Relaxed crystal structures

Zr2C (Fd-3m), relaxed in rev-vdW-DF2:
{"group": "Fd-3m", "origin": 2, "cell": {"a": 9.376}, "sites": [["Zr", "32e", 0.244, 0.244, 0.244], ["C", "16c", 0, 0, 0]]}

Zr3AlN (Cmcm), relaxed in rev-vdW-DF2:
{"group": "Cmcm", "cell": {"a": 3.357, "b": 11.511, "c": 8.974}, "sites": [["Zr", "8f", 0, 0.373, 0.0424], ["Zr", "4c", 0, 0.0438, 0.25], ["Al", "4c", 0, 0.7471, 0.25], ["N", "4a", 0, 0, 0]]}

SrZrN2 (R-3m), relaxed in rev-vdW-DF2:
{"group": "R-3m", "cell": {"a": 3.368, "c": 17.703}, "sites": [["Sr", "3a", 0, 0, 0], ["Zr", "3b", 0, 0, 0.5], ["N", "6c", 0, 0, 0.2337]]}

YZrN (P-3m1), relaxed in rev-vdW-DF2:
{"group": "P-3m1", "cell": {"a": 3.365, "c": 11.195}, "sites": [["Zr", "2d", "1/3", "2/3", 0.1223], ["N", "2c", 0, 0, 0.2287], ["Y", "2d", "1/3", "2/3", 0.6464]]}

YZrN (R-3m), no spin, relaxed in rev-vdW-DF2:
{"group": "R-3m", "cell": {"a": 3.358, "c": 33.438}, "sites": [["Zr", "6c", 0, 0, 0.3746], ["N", "6c", 0, 0, 0.256], ["Y", "6c", 0, 0, 0.1185]]}

YZrN (R3m), no spin, relaxed in rev-vdW-DF2:
{"group": "R3m", "cell": {"a": 3.362, "c": 16.66}, "sites": [["N", "3a", 0, 0, 0], ["Zr", "3a", 0, 0, 0.2645], ["Y", "3a", 0, 0, 0.7516]]}

YZrN (P21/m), no spin, relaxed in rev-vdW-DF2:
{"group": "P2_1/m", "cell": {"a": 5.858, "b": 3.369, "c": 5.845, "beta": 108.93}, "sites": [["N", "2e", 0.7676, 0.25, 1.0081], ["Y", "2e", 0.495, 0.25, 0.2378], ["Zr", "2e", 0.0101, 0.25, 0.7777]]}

Y2Zr4CN2 (P-3m1), relaxed in rev-vdW-DF2:
{"group": "P-3m1", "cell": {"a": 3.348, "c": 16.478}, "sites": [["C", "1a", 0, 0, 0], ["Zr", "2d", "1/3", "2/3", 0.076], ["Zr", "2c", 0, 0, 0.2438], ["N", "2d", "1/3", "2/3", 0.6816], ["Y", "2d", "1/3", "2/3", 0.4019]]}

CuZr6N3 (P-31m), relaxed in rev-vdW-DF2:
{"group": "P-31m", "cell": {"a": 5.796, "c": 5.526}, "sites": [["Zr", "6k", 0.3449, 0, 0.2214], ["N", "1a", 0, 0, 0], ["N", "2c", "1/3", "2/3", 0], ["Cu", "1b", 0, 0, 0.5]]}

Zr2N (P-3m1), no spin, relaxed in rev-vdW-DF2:
{"group": "P-3m1", "cell": {"a": 3.271, "c": 5.242}, "sites": [["Zr", "2d", "1/3", "2/3", 0.2417], ["N", "1a", 0, 0, 0]]}

YZr5C2N (P3m1), relaxed in rev-vdW-DF2:
{"group": "P3m1", "cell": {"a": 3.33, "c": 16.265}, "sites": [["N", "1a", 0, 0, 0], ["Y", "1b", "1/3", "2/3", 0.0857], ["Zr", "1a", 0, 0, 0.2727], ["C", "1b", "1/3", "2/3", 0.3485], ["Zr", "1c", "2/3", "1/3", 0.4271], ["Zr", "1b", "1/3", "2/3", 0.5995], ["C", "1c", "2/3", "1/3", 0.6764], ["Zr", "1a", 0, 0, 0.7544], ["Zr", "1c", "2/3", "1/3", 0.925]]}

YZr5C2N (P3m1), relaxed in r2SCAN:
{"group": "P3m1", "cell": {"a": 3.352, "c": 16.386}, "sites": [["N", "1a", 0, 0, 0], ["Y", "1b", "1/3", "2/3", 0.0848], ["Zr", "1a", 0, 0, 0.2737], ["C", "1b", "1/3", "2/3", 0.3483], ["Zr", "1c", "2/3", "1/3", 0.4255], ["Zr", "1b", "1/3", "2/3", 0.6012], ["C", "1c", "2/3", "1/3", 0.6769], ["Zr", "1a", 0, 0, 0.7531], ["Zr", "1c", "2/3", "1/3", 0.927]]}

YZrN (R-3m), no spin, relaxed in rev-vdW-DF2:
{"group": "R-3m", "cell": {"a": 3.373, "c": 33.256}, "sites": [["N", "3a", 0, 0, 0], ["N", "3b", 0, 0, 0.5], ["Zr", "6c", 0, 0, 0.3693], ["Y", "6c", 0, 0, 0.2077]]}

Zr2C (R-3m), relaxed in rev-vdW-DF2:
{"group": "R-3m", "cell": {"a": 3.321, "c": 16.033}, "sites": [["C", "3a", 0, 0, 0], ["Zr", "6c", 0, 0, 0.2548]]}

CuZr6N3 (R-3m), no spin, relaxed in rev-vdW-DF2:
{"group": "R-3m", "cell": {"a": 3.275, "c": 51.164}, "sites": [["N", "3a", 0, 0, 0], ["Cu", "3b", 0, 0, 0.5], ["Zr", "6c", 0, 0, 0.3087], ["Zr", "6c", 0, 0, 0.4109], ["N", "6c", 0, 0, 0.1025], ["Zr", "6c", 0, 0, 0.2061]]}

Zr2C (P-3m1), relaxed in rev-vdW-DF2:
{"group": "P-3m1", "cell": {"a": 3.312, "c": 5.41}, "sites": [["C", "1a", 0, 0, 0], ["Zr", "2d", "1/3", "2/3", 0.235]]}
